Relaxed structures from a DFT study of interstitial Sn inside the layer in free-standing monolayer 1T-SnS2

They can include metastable forms and reference structures, such as a clean host or a free molecule. Learned potentials proposed many of the starting structures, and made any amorphous part.

A slab (S72Sn37), relaxed in HSE06:
109
Lattice="21.9573 0 0 -10.9787 19.0156 0 0 0 19" pbc="T T F"
S 19.724 0.795 7.351
S 2.013 1.222 7.84
S 16.35 1.043 7.916
S 10.976 16.678 7.894
S 12.761 1.039 7.983
S 5.505 1.06 8.006
S 9.137 1.059 8.001
S 10.972 4.241 8.018
S 14.619 4.239 8.002
S 7.345 4.259 8.043
S 18.26 4.253 8.022
S -3.675 16.886 8.025
S -0.02 16.881 8.022
S 3.63 16.856 8.028
S 0.27 4.341 8.107
S 3.686 4.262 8.143
S -1.795 7.397 8.081
S 5.506 7.421 8.121
S 9.152 7.412 8.08
S 12.812 7.404 8.051
S 16.478 7.399 8.056
S -3.652 10.562 8.064
S 0.012 10.562 8.1
S 3.675 10.573 8.129
S 7.322 10.572 8.12
S 10.978 10.56 8.076
S 14.64 10.56 8.062
S -5.495 13.732 8.054
S -1.833 13.717 8.057
S 1.827 13.706 8.082
S 5.481 13.711 8.114
S 9.137 13.722 8.105
S 12.81 13.716 8.066
S 7.304 16.812 8.086
S -7.35 16.914 8.064
Sn 21.832 0.102 8.159
S 1.866 7.44 8.151
Sn 18.181 0.02 9.32
Sn 12.797 3.165 9.446
Sn 16.45 3.165 9.428
Sn 3.609 19.006 9.433
Sn 3.707 0.019 9.457
Sn 7.333 0.002 9.454
Sn -1.802 3.129 9.493
Sn 5.537 3.201 9.487
Sn 9.162 3.174 9.471
Sn -3.642 6.308 9.504
Sn 10.994 6.339 9.503
Sn 14.651 6.327 9.492
Sn 7.341 6.352 9.546
Sn -5.477 9.488 9.511
Sn -1.826 9.493 9.53
Sn 12.821 9.495 9.518
Sn -7.305 12.653 9.511
Sn -3.654 12.662 9.509
Sn -0.008 12.666 9.532
Sn 10.981 12.652 9.523
Sn -9.128 15.81 9.508
Sn -5.468 15.833 9.502
Sn -1.834 15.836 9.483
Sn 1.807 15.835 9.491
Sn 5.439 15.82 9.543
Sn -0.016 19.011 9.452
Sn 0.015 6.356 9.586
Sn 3.694 6.379 9.595
Sn 1.84 9.518 9.586
Sn 5.501 9.52 9.585
Sn 9.16 9.506 9.551
Sn 3.649 12.669 9.566
Sn 7.31 12.666 9.578
Sn 9.109 15.814 9.563
Sn 1.869 3.283 9.69
Sn -0.03 0.159 10.847
S 18.082 1.939 10.897
S 3.737 2.08 10.934
S 7.34 2.108 10.92
S 10.967 2.104 10.907
S 14.591 2.105 10.874
S 12.81 5.272 10.929
S 16.455 5.252 10.934
S -5.478 17.964 10.92
S -1.84 17.961 10.915
S 1.802 17.959 10.914
S 5.45 17.959 10.88
S -1.834 5.32 10.98
S 5.542 5.284 11.004
S 9.176 5.271 10.955
S -3.666 8.441 10.961
S 10.998 8.447 10.975
S 14.64 8.442 10.959
S -0.004 8.472 11.021
S 7.35 8.458 11.014
S -5.487 11.617 10.962
S -1.841 11.621 10.977
S 1.819 11.634 11.017
S 5.495 11.633 11.035
S 9.174 11.627 11.005
S 12.814 11.626 10.97
S -7.307 14.781 10.954
S -3.659 14.789 10.953
S -0.018 14.797 10.956
S 3.621 14.787 10.993
S 7.311 14.78 11.021
S 10.987 14.822 10.955
S 1.897 5.376 11.102
S 3.697 8.483 11.05
S -8.958 17.85 11.121
S 8.913 17.879 11.174
S 0.413 2.335 11.649

A slab (S72Sn37, charge -1, net moment 1 μB), relaxed in HSE06:
109
Lattice="21.9573 0 0 -10.9787 19.0156 0 0 0 19" pbc="T T F"
S 10.527 16.681 7.384
S 2.109 0.989 7.713
S 19.943 1.172 7.922
S 9.079 13.64 7.934
S 7.365 4.236 8.039
S 3.721 4.268 8.003
S 1.808 7.394 8.032
S 5.489 7.391 8.012
S 9.159 7.386 8.025
S 7.285 10.536 7.991
S 10.98 10.542 8.016
S 3.63 10.56 8.02
S 5.437 13.727 8.025
S 12.814 13.68 8.033
S 16.447 1.046 8.089
S 5.559 1.063 8.096
S 9.189 1.052 8.091
S 12.818 1.055 8.096
S -0.109 4.246 8.072
S 11 4.225 8.069
S 14.633 4.231 8.076
S 18.287 4.23 8.104
S -1.84 7.4 8.078
S 12.82 7.395 8.059
S 16.468 7.396 8.078
S -3.66 10.571 8.07
S -0.014 10.57 8.055
S 14.649 10.568 8.068
S -5.467 13.75 8.08
S -1.824 13.737 8.088
S 1.807 13.74 8.069
S -3.591 16.902 8.123
S 0.019 16.906 8.104
S 3.633 16.901 8.096
S 7.223 16.924 8.08
S -7.078 17.036 8.085
Sn 11.031 18.855 8.173
Sn 9.112 15.751 9.345
Sn 7.29 12.642 9.441
Sn 10.968 12.672 9.442
Sn 1.881 3.195 9.479
Sn 5.535 3.185 9.48
Sn 9.172 3.178 9.526
Sn 12.813 3.178 9.537
Sn 16.448 3.18 9.525
Sn 0 6.344 9.52
Sn 3.666 6.339 9.469
Sn 7.326 6.344 9.479
Sn -3.669 6.356 9.538
Sn 10.985 6.35 9.505
Sn 14.636 6.353 9.529
Sn -5.498 9.525 9.523
Sn -1.84 9.514 9.517
Sn 1.82 9.499 9.481
Sn 5.479 9.495 9.457
Sn 9.14 9.501 9.458
Sn 12.806 9.526 9.504
Sn -7.335 12.711 9.513
Sn -3.671 12.686 9.527
Sn -0.012 12.671 9.519
Sn 3.64 12.66 9.483
Sn 1.818 15.84 9.546
Sn 5.444 15.818 9.534
Sn -9.162 15.905 9.509
Sn 7.275 18.998 9.545
Sn 7.361 0.009 9.56
Sn 10.992 0.004 9.557
Sn -1.839 3.203 9.581
Sn -5.465 15.856 9.576
Sn -1.816 15.851 9.562
Sn -7.224 19.008 9.619
Sn 3.647 19.013 9.554
S 5.511 5.304 10.929
S 7.315 8.448 10.915
S 3.664 8.452 10.919
S 10.972 8.456 10.937
S 1.828 11.605 10.948
S 5.477 11.601 10.915
S 9.121 11.583 10.885
S 12.779 11.622 10.946
S 10.724 14.685 10.916
S 7.29 14.753 10.886
Sn -10.877 18.975 10.864
S 3.785 2.136 10.963
S 11.005 2.131 10.993
S 14.64 2.126 10.991
S 18.282 2.092 10.967
S 7.371 2.151 10.98
S -1.85 5.322 11.003
S 1.85 5.349 10.954
S 9.162 5.308 10.952
S 12.81 5.295 10.973
S 16.458 5.288 10.986
S -3.673 8.463 10.979
S 0 8.46 10.957
S 14.627 8.458 10.97
S -5.5 11.621 10.968
S -1.834 11.617 10.975
S -7.278 14.763 10.988
S -3.634 14.776 11.008
S 0.006 14.776 10.998
S 3.634 14.759 10.98
S -1.784 17.976 11.021
S 1.839 17.958 11.01
S 5.466 17.957 11.004
S 8.957 17.776 11.144
S -5.383 17.97 11.058
S -0.162 2.315 11.316
S -8.764 18.215 11.616

A slab (S72Sn37, charge -1, net moment 1 μB), relaxed in HSE06:
109
Lattice="21.9573 0 0 -10.9787 19.0156 0 0 0 19" pbc="T T F"
S 10.519 16.682 7.384
S 2.105 0.984 7.712
S 19.94 1.171 7.929
S 9.075 13.638 7.94
S 3.721 4.27 8.011
S 1.808 7.394 8.045
S 5.489 7.392 8.031
S 9.158 7.384 8.048
S 7.282 10.533 8.006
S 10.977 10.539 8.03
S 3.629 10.559 8.035
S 5.434 13.727 8.037
S 12.812 13.675 8.032
S 16.444 1.047 8.102
S 5.562 1.066 8.103
S 9.189 1.056 8.11
S 12.816 1.057 8.115
S -0.112 4.247 8.077
S 7.367 4.238 8.059
S 10.998 4.226 8.094
S 14.628 4.232 8.094
S 18.283 4.231 8.114
S -1.843 7.399 8.088
S 12.816 7.393 8.08
S 16.463 7.395 8.092
S -3.662 10.57 8.079
S -0.015 10.568 8.066
S 14.645 10.565 8.078
S -5.468 13.749 8.083
S -1.825 13.738 8.097
S 1.806 13.74 8.081
S -3.59 16.904 8.132
S 0.018 16.908 8.118
S 3.631 16.902 8.109
S 7.219 16.924 8.09
S -7.073 17.036 8.081
Sn 11.028 18.853 8.181
Sn 9.111 15.75 9.348
Sn 10.965 12.674 9.448
Sn 1.878 3.195 9.482
Sn 5.532 3.186 9.49
Sn 9.17 3.178 9.55
Sn 16.447 3.181 9.539
Sn -0.003 6.344 9.53
Sn 3.664 6.339 9.482
Sn 7.323 6.344 9.502
Sn -3.672 6.357 9.549
Sn 10.983 6.351 9.531
Sn 14.634 6.354 9.548
Sn -5.5 9.526 9.534
Sn -1.842 9.514 9.527
Sn 1.817 9.498 9.495
Sn 5.477 9.495 9.474
Sn 9.137 9.501 9.476
Sn 12.803 9.527 9.519
Sn 7.287 12.641 9.451
Sn -7.337 12.712 9.515
Sn -3.673 12.686 9.533
Sn -0.014 12.671 9.529
Sn 3.638 12.66 9.495
Sn 5.441 15.818 9.546
Sn -9.164 15.907 9.499
Sn 7.36 0.008 9.572
Sn 10.991 0.004 9.576
Sn -1.84 3.203 9.585
Sn 12.811 3.178 9.559
Sn 1.816 15.841 9.558
Sn -5.468 15.856 9.578
Sn -1.818 15.851 9.573
Sn -7.226 19.007 9.616
Sn 3.646 19.013 9.57
Sn 7.275 18.999 9.556
S 5.506 5.302 10.945
S 7.311 8.45 10.936
S 3.66 8.451 10.934
S 5.474 11.603 10.929
S 9.12 11.587 10.896
S 10.727 14.69 10.917
S 7.29 14.754 10.895
Sn -10.878 18.972 10.873
S 3.778 2.134 10.965
S 7.364 2.149 10.994
S 11.003 2.129 11.015
S 14.642 2.124 11.009
S 18.285 2.092 10.977
S -1.851 5.32 11.012
S 1.847 5.344 10.962
S 9.158 5.308 10.977
S 12.81 5.296 10.996
S 16.459 5.288 11.001
S -3.674 8.464 10.989
S -0.004 8.459 10.969
S 10.971 8.46 10.958
S 14.626 8.46 10.986
S -5.503 11.624 10.974
S -1.837 11.617 10.983
S 1.824 11.606 10.96
S 12.778 11.628 10.953
S -7.284 14.765 10.986
S -3.64 14.776 11.013
S 0.003 14.775 11.009
S 3.632 14.759 10.992
S -1.788 17.974 11.036
S 1.838 17.956 11.026
S 5.467 17.956 11.018
S -5.389 17.968 11.062
S 8.957 17.776 11.154
S -0.162 2.313 11.32
S -8.762 18.211 11.616

A slab (S72Sn37, charge -2), relaxed in HSE06:
109
Lattice="21.9573 0 0 -10.9787 19.0156 0 0 0 19" pbc="T T F"
S 10.529 16.715 7.418
S 2.208 0.754 7.469
S 19.96 1.217 7.929
S 9.087 13.651 7.94
S 9.211 1.044 8.033
S 5.611 1.057 8.009
S 12.825 1.057 8.045
S 16.444 1.052 8.042
S 3.715 4.249 8.013
S 7.366 4.242 8.016
S 10.998 4.238 8.04
S 1.797 7.384 8.046
S 5.476 7.385 8.023
S 9.152 7.393 8.028
S 3.63 10.55 8.018
S 7.284 10.536 7.997
S 10.976 10.55 8.031
S 1.815 13.725 8.043
S 5.445 13.72 8.008
S 12.819 13.673 8.031
S 3.639 16.894 8.05
S 7.225 16.923 8.047
S -7.034 16.97 8.043
S 18.268 4.25 8.133
S -0.247 4.319 8.083
S 14.618 4.251 8.057
S -1.86 7.425 8.114
S 12.812 7.408 8.068
S 16.456 7.411 8.099
S -3.664 10.57 8.086
S -0.015 10.558 8.06
S 14.645 10.571 8.086
S -5.456 13.727 8.078
S -1.816 13.717 8.071
S -3.563 16.879 8.079
S 0.035 16.893 8.056
Sn -10.877 18.914 8.153
Sn 9.128 15.786 9.345
Sn 5.531 3.167 9.444
Sn 7.297 12.652 9.438
Sn 3.772 -0.001 9.499
Sn 7.37 -0.001 9.502
Sn 11.001 0 9.502
Sn 14.635 0 9.501
Sn 18.268 0 9.5
Sn 1.836 3.088 9.5
Sn 9.177 3.17 9.481
Sn 12.808 3.178 9.501
Sn 16.433 3.188 9.503
Sn 3.643 6.294 9.481
Sn 7.312 6.335 9.478
Sn 10.975 6.354 9.502
Sn 14.625 6.361 9.539
Sn -5.505 9.533 9.546
Sn -1.845 9.51 9.54
Sn 1.819 9.479 9.486
Sn 5.474 9.483 9.46
Sn 9.133 9.506 9.467
Sn 12.798 9.537 9.519
Sn -7.336 12.723 9.522
Sn -3.667 12.68 9.528
Sn -0.004 12.661 9.504
Sn 3.647 12.655 9.466
Sn 10.969 12.692 9.45
Sn -1.801 15.846 9.523
Sn 1.83 15.838 9.502
Sn 5.455 15.828 9.5
Sn -9.144 15.932 9.492
Sn -0.01 6.324 9.552
Sn 18.275 6.363 9.566
Sn -5.447 15.848 9.562
Sn -1.849 3.227 9.656
Sn 0.103 0.098 10.853
S 7.414 2.135 10.926
S 11.014 2.123 10.947
S 5.52 5.287 10.926
S 9.162 5.298 10.934
S 3.666 8.443 10.92
S 7.314 8.445 10.92
S 10.964 8.457 10.945
S 1.834 11.607 10.938
S 5.478 11.605 10.907
S 9.119 11.592 10.891
S 10.736 14.7 10.917
S 3.64 14.765 10.946
S 7.29 14.767 10.871
S 3.938 2.043 10.958
S 14.618 2.121 10.952
S 18.205 2.092 10.953
S 1.84 5.34 10.97
S 12.794 5.289 10.961
S 16.424 5.295 10.996
S -3.694 8.478 11.008
S -0.002 8.464 10.975
S 14.609 8.465 10.987
S -5.502 11.631 10.982
S -1.826 11.622 10.978
S 12.775 11.633 10.958
S -7.267 14.768 10.989
S -3.611 14.773 10.99
S 0.021 14.778 10.964
S -5.37 17.96 10.994
S -1.767 17.972 10.971
S 1.847 17.959 10.958
S 5.466 17.964 10.96
S -1.891 5.362 11.062
S 8.98 17.798 11.073
S -8.769 18.252 11.532
S -0.445 2.299 11.582

A slab (S72Sn37, charge +2), relaxed in rev-vdW-DF2:
109
Lattice="22.0974 0 0 -11.0487 19.1369 0 0 0 19" pbc="T T F"
S 2.089 1.206 7.752
S 20.009 1.206 7.751
S 11.049 16.726 7.752
S 5.548 1.059 7.994
S 9.214 1.061 8.001
S 12.884 1.061 8.001
S 16.55 1.059 7.996
S 3.691 4.275 7.995
S 7.38 4.261 7.977
S 11.048 4.253 7.986
S 14.717 4.261 7.977
S 18.407 4.275 7.995
S -1.829 7.439 8.031
S 1.831 7.439 8.032
S 5.526 7.449 8.001
S 9.207 7.443 7.987
S 12.89 7.443 7.986
S 16.572 7.449 8.001
S -3.679 10.634 8.024
S 0.001 10.632 8.035
S 3.68 10.634 8.025
S 7.361 10.627 8.002
S 11.049 10.615 7.977
S 14.737 10.628 8.001
S -5.521 13.833 8.031
S -1.841 13.821 8.035
S 1.842 13.821 8.035
S 5.522 13.833 8.033
S 9.192 13.803 7.996
S 12.905 13.804 7.996
S -3.691 17.002 8.031
S 0 17.007 8.024
S 3.692 17.002 8.032
Sn 0.001 0 8.142
S 0.001 4.22 8.06
S -7.394 17.028 8.06
S 7.395 17.027 8.061
Sn 3.777 0 9.5
Sn 7.408 0 9.5
Sn 11.049 0 9.5
Sn 14.69 0 9.501
Sn 18.321 -0.001 9.5
Sn 5.568 3.215 9.456
Sn 9.22 3.196 9.48
Sn 12.878 3.196 9.481
Sn 16.529 3.215 9.457
Sn -1.887 3.271 9.5
Sn 1.888 3.271 9.501
Sn -3.704 6.415 9.5
Sn 0 6.43 9.544
Sn 3.704 6.416 9.501
Sn 7.378 6.387 9.481
Sn 11.049 6.379 9.476
Sn 14.72 6.387 9.48
Sn -5.524 9.569 9.5
Sn -1.842 9.583 9.52
Sn 1.843 9.583 9.521
Sn 5.524 9.568 9.501
Sn 9.206 9.555 9.481
Sn 12.892 9.555 9.481
Sn -7.345 12.722 9.5
Sn 7.345 12.721 9.502
Sn 11.049 12.707 9.457
Sn -3.671 12.75 9.52
Sn 0.001 12.758 9.525
Sn 3.672 12.75 9.521
Sn -9.16 15.868 9.501
Sn -5.48 15.922 9.543
Sn -1.828 15.941 9.52
Sn 1.829 15.941 9.52
Sn 5.48 15.922 9.544
Sn 9.16 15.865 9.501
Sn 0 0.001 10.855
S 3.655 2.11 10.939
S 18.445 2.109 10.94
S 11.049 14.918 10.94
S 7.357 2.135 10.968
S 11.049 2.13 10.977
S 14.741 2.135 10.969
S -1.856 5.334 11.005
S 1.857 5.335 11.006
S 5.528 5.304 10.969
S 9.207 5.316 10.966
S 12.89 5.316 10.966
S 16.57 5.304 10.969
S -3.688 8.51 10.999
S 0 8.522 11.024
S 3.688 8.51 11
S 7.369 8.504 10.977
S 11.049 8.505 10.966
S 14.729 8.503 10.977
S -5.523 11.688 10.999
S -1.841 11.695 11.014
S 1.842 11.695 11.015
S 5.523 11.688 11.001
S 9.219 11.698 10.97
S 12.879 11.698 10.969
S -7.357 14.863 11.005
S -3.668 14.876 11.023
S 0.001 14.885 11.015
S 3.669 14.876 11.025
S 7.358 14.863 11.007
S -5.501 18.077 11.005
S -1.834 18.076 10.999
S 1.835 18.076 11
S 5.501 18.078 11.006
S 0 2.412 11.249
S -8.96 17.932 11.248
S 8.961 17.932 11.248

A slab (S72Sn37, charge +1, net moment 1 μB), relaxed in r2SCAN+rVV10:
109
Lattice="21.931 0 0 -10.9655 18.9928 0 0 0 19" pbc="T T F"
S 10.953 16.615 7.746
S 2.059 1.189 7.783
S 19.863 1.173 7.751
S 5.508 1.035 8.028
S 12.785 1.049 8.034
S 9.143 1.05 8.036
S 16.416 1.057 8.02
S 3.654 4.246 8.021
S 7.326 4.225 8.009
S 10.961 4.219 8.021
S 14.609 4.231 8.013
S 18.253 4.256 8.02
S -1.821 7.387 8.048
S 1.818 7.382 8.045
S 5.484 7.389 8.019
S 9.139 7.377 8.011
S 12.793 7.382 8.017
S 16.447 7.389 8.029
S 7.304 10.548 8.013
S 10.975 10.534 8
S 14.626 10.546 8.026
S -3.646 10.556 8.043
S -0.003 10.559 8.049
S 3.657 10.557 8.033
S 5.483 13.723 8.039
S 9.128 13.689 8.006
S 12.818 13.679 8.014
S 3.657 16.882 8.049
S 0.02 4.206 8.071
S -5.476 13.722 8.051
S -1.822 13.712 8.055
S 1.827 13.719 8.05
S -7.312 16.904 8.076
S -3.662 16.876 8.058
S 0.005 16.882 8.05
S 7.345 16.905 8.066
Sn 10.958 18.986 8.162
Sn 10.966 -0.001 9.513
Sn 14.585 0.002 9.506
Sn 18.191 0.006 9.494
Sn -1.872 3.243 9.502
Sn 1.866 3.243 9.507
Sn 5.515 3.183 9.469
Sn 9.146 3.168 9.496
Sn 12.782 3.171 9.497
Sn 16.411 3.19 9.471
Sn 7.318 6.334 9.484
Sn 10.965 6.329 9.486
Sn 14.61 6.337 9.494
Sn -3.674 6.364 9.505
Sn -0.003 6.376 9.535
Sn 3.672 6.363 9.497
Sn -5.481 9.495 9.505
Sn -1.828 9.509 9.516
Sn 1.829 9.509 9.51
Sn 5.484 9.496 9.491
Sn 9.139 9.482 9.48
Sn 12.795 9.481 9.488
Sn -7.288 12.624 9.502
Sn 7.296 12.629 9.488
Sn 10.97 12.614 9.459
Sn -3.643 12.653 9.519
Sn 0.003 12.662 9.522
Sn 3.649 12.657 9.508
Sn -9.089 15.742 9.5
Sn 9.103 15.749 9.484
Sn -5.443 15.8 9.543
Sn -1.815 15.82 9.524
Sn 1.821 15.823 9.52
Sn 5.452 15.808 9.532
Sn -7.224 18.984 9.515
Sn -3.619 18.989 9.513
Sn 0.01 0.003 10.842
S 3.619 2.091 10.934
S 18.279 2.085 10.933
S 9.147 11.61 10.944
S 10.948 14.785 10.924
S 7.305 2.113 10.963
S 10.96 2.112 10.972
S 14.63 2.116 10.961
S -1.845 5.312 10.987
S 1.843 5.303 10.984
S 5.483 5.273 10.953
S 9.135 5.277 10.955
S 12.788 5.282 10.96
S 16.445 5.269 10.961
S -3.656 8.444 10.981
S 3.666 8.445 10.971
S 7.308 8.437 10.954
S 10.966 8.435 10.952
S 14.612 8.437 10.967
S -0.002 8.456 10.995
S -5.481 11.601 10.982
S -1.824 11.606 10.991
S 1.833 11.611 10.985
S 5.486 11.601 10.967
S 12.785 11.605 10.953
S -7.29 14.733 10.988
S 7.316 14.741 10.972
S -3.645 14.757 11.004
S 0.008 14.768 10.994
S 3.645 14.761 10.994
S -5.454 17.933 10.994
S -1.821 17.942 10.99
S 1.825 17.938 10.985
S 5.463 17.951 10.981
S 8.907 17.804 11.218
S 0.02 2.377 11.251
S -8.899 17.814 11.254

A slab (S72Sn37, charge +1, net moment 1 μB), relaxed in rev-vdW-DF2:
109
Lattice="22.0974 0 0 -11.0487 19.1369 0 0 0 19" pbc="T T F"
S 20.009 1.192 7.727
S 11.039 16.735 7.723
S 2.081 1.199 7.771
S 5.548 1.041 8.017
S 9.21 1.058 8.023
S 12.879 1.056 8.014
S 16.539 1.066 7.993
S 3.679 4.276 8.006
S 7.382 4.256 7.992
S 11.041 4.25 8.003
S 14.718 4.265 7.989
S 18.392 4.29 7.996
S -1.835 7.442 8.027
S 1.83 7.434 8.024
S 5.524 7.442 7.997
S 9.207 7.43 7.988
S 12.889 7.438 7.993
S 16.571 7.445 8.005
S -3.674 10.639 8.021
S -0.006 10.641 8.025
S 3.684 10.637 8.007
S 7.357 10.627 7.985
S 11.058 10.614 7.972
S 14.736 10.63 8.002
S -5.518 13.831 8.035
S -1.839 13.819 8.036
S 1.838 13.825 8.027
S 5.522 13.827 8.011
S 9.196 13.794 7.975
S 12.916 13.786 7.99
S -3.693 17.007 8.047
S 0.003 17.013 8.033
S 3.681 17.012 8.026
S 7.398 17.033 8.037
S 0.02 4.238 8.056
S -7.365 17.036 8.064
Sn 11.039 19.132 8.146
Sn 11.052 12.71 9.448
Sn 11.049 0 9.517
Sn 14.694 0.002 9.503
Sn 18.326 0.007 9.483
Sn 5.558 3.208 9.474
Sn 9.215 3.193 9.5
Sn 12.878 3.196 9.497
Sn 16.533 3.216 9.465
Sn -1.89 3.273 9.501
Sn 1.88 3.27 9.517
Sn -3.704 6.415 9.501
Sn -0.004 6.427 9.536
Sn 3.699 6.412 9.498
Sn 7.373 6.383 9.483
Sn 11.047 6.378 9.483
Sn 14.72 6.387 9.49
Sn -5.525 9.568 9.501
Sn -1.843 9.583 9.512
Sn 1.842 9.582 9.504
Sn 5.524 9.568 9.483
Sn 9.207 9.555 9.472
Sn 12.891 9.554 9.481
Sn -7.345 12.721 9.5
Sn -3.671 12.75 9.52
Sn 7.349 12.724 9.477
Sn 0.002 12.759 9.518
Sn 3.676 12.753 9.5
Sn -9.159 15.863 9.5
Sn -1.83 15.941 9.529
Sn 1.834 15.943 9.517
Sn 5.491 15.928 9.526
Sn 9.169 15.867 9.474
Sn -7.277 19.129 9.526
Sn -3.646 19.134 9.523
Sn -5.485 15.92 9.552
Sn 0.009 0.006 10.854
S 18.417 2.101 10.945
S 11.026 14.895 10.936
S 3.647 2.109 10.963
S 7.361 2.131 10.989
S 11.043 2.128 10.994
S 14.744 2.131 10.977
S 1.855 5.347 11.008
S 5.523 5.317 10.974
S 9.205 5.321 10.974
S 12.885 5.325 10.976
S 16.569 5.31 10.975
S -1.863 5.353 11.005
S -3.684 8.508 10.996
S -0.004 8.523 11.012
S 3.694 8.511 10.986
S 7.362 8.504 10.967
S 11.049 8.502 10.965
S 14.72 8.502 10.98
S -5.525 11.69 10.999
S -1.837 11.694 11.008
S 1.847 11.7 10.998
S 5.527 11.69 10.977
S 9.215 11.701 10.953
S 12.878 11.694 10.966
S -7.35 14.844 11.01
S -3.673 14.867 11.029
S 0.01 14.878 11.012
S 3.672 14.871 11.008
S 7.373 14.853 10.983
S -5.496 18.07 11.025
S -1.834 18.078 11.015
S 1.842 18.074 11.004
S 5.506 18.089 10.995
S 8.969 17.934 11.229
S 0.012 2.404 11.274
S -8.964 17.944 11.277

A slab (S72Sn37), relaxed in rev-vdW-DF2:
109
Lattice="22.0974 0 0 -11.0487 19.1369 0 0 0 19" pbc="T T F"
S 10.769 16.766 7.439
S 2.086 1.177 7.802
S 20.038 1.194 7.808
S 9.164 13.745 7.905
S 9.219 1.061 8.044
S 12.889 1.059 8.034
S 16.551 1.065 8.02
S 0.003 4.234 8.042
S 11.051 4.248 8.015
S 3.679 4.276 7.984
S 7.394 4.259 7.997
S 14.724 4.26 8.004
S 18.401 4.275 8.006
S -1.838 7.439 8.015
S 1.826 7.435 8.003
S 5.523 7.435 7.978
S 9.21 7.427 7.982
S 12.894 7.439 7.999
S 16.572 7.441 8.007
S -3.673 10.637 8.012
S -0.009 10.635 8.013
S 3.67 10.628 7.99
S 7.336 10.61 7.958
S 11.056 10.61 7.967
S 14.74 10.632 8.007
S 12.909 13.748 7.976
S -5.511 13.839 8.029
S -1.837 13.819 8.033
S 1.828 13.827 8.021
S 5.493 13.814 7.985
S 0.01 17.017 8.046
S 3.666 17.012 8.036
S 7.321 17.043 8.018
S 5.546 1.051 8.074
S -3.668 17.01 8.079
S -7.205 17.148 8.056
Sn 11.063 19.039 8.142
Sn 7.345 12.724 9.441
Sn 11.05 12.738 9.43
Sn 9.172 15.849 9.36
Sn 11.054 -0.001 9.533
Sn -1.874 3.247 9.499
Sn 1.883 3.242 9.485
Sn 5.563 3.208 9.482
Sn 9.219 3.195 9.515
Sn 12.886 3.197 9.51
Sn 16.543 3.209 9.483
Sn -3.7 6.408 9.497
Sn -0.002 6.415 9.513
Sn 3.697 6.399 9.473
Sn 7.375 6.385 9.473
Sn 11.052 6.385 9.486
Sn 14.723 6.392 9.494
Sn -5.531 9.58 9.496
Sn -1.849 9.583 9.499
Sn 1.838 9.576 9.486
Sn 5.522 9.563 9.463
Sn 9.206 9.561 9.454
Sn 12.889 9.575 9.484
Sn -7.367 12.761 9.497
Sn -3.688 12.762 9.509
Sn -0.007 12.758 9.508
Sn 3.672 12.75 9.482
Sn -9.198 15.933 9.497
Sn -1.834 15.945 9.541
Sn 1.831 15.942 9.523
Sn 5.489 15.923 9.516
Sn 3.658 19.135 9.524
Sn 7.299 19.127 9.514
Sn 7.406 0 9.557
Sn -5.508 15.936 9.566
Sn -7.264 19.118 9.639
S 9.201 11.682 10.918
S 10.851 14.814 10.94
S 7.365 14.859 10.924
Sn -10.971 19.075 10.862
S 7.388 2.149 11.012
S 11.059 2.136 11.006
S 14.745 2.137 10.993
S 18.43 2.115 10.956
S 3.677 2.181 10.98
S -1.855 5.34 10.99
S 1.85 5.336 10.977
S 5.532 5.331 10.961
S 9.21 5.331 10.975
S 12.892 5.326 10.981
S 16.574 5.312 10.979
S -3.682 8.506 10.986
S -0.004 8.516 10.99
S 3.687 8.505 10.962
S 7.356 8.499 10.95
S 11.049 8.5 10.96
S 14.722 8.5 10.98
S -5.528 11.687 10.985
S -1.841 11.689 10.995
S 1.843 11.691 10.98
S 5.52 11.683 10.952
S 12.868 11.692 10.965
S -7.312 14.831 11.019
S -3.668 14.866 11.028
S 0.011 14.874 11.013
S 3.662 14.863 11
S -1.808 18.088 11.038
S 1.848 18.071 11.018
S 5.506 18.088 11.013
S -5.436 18.072 11.092
S -0.004 2.382 11.191
S 8.985 17.918 11.197
S -8.854 18.194 11.561
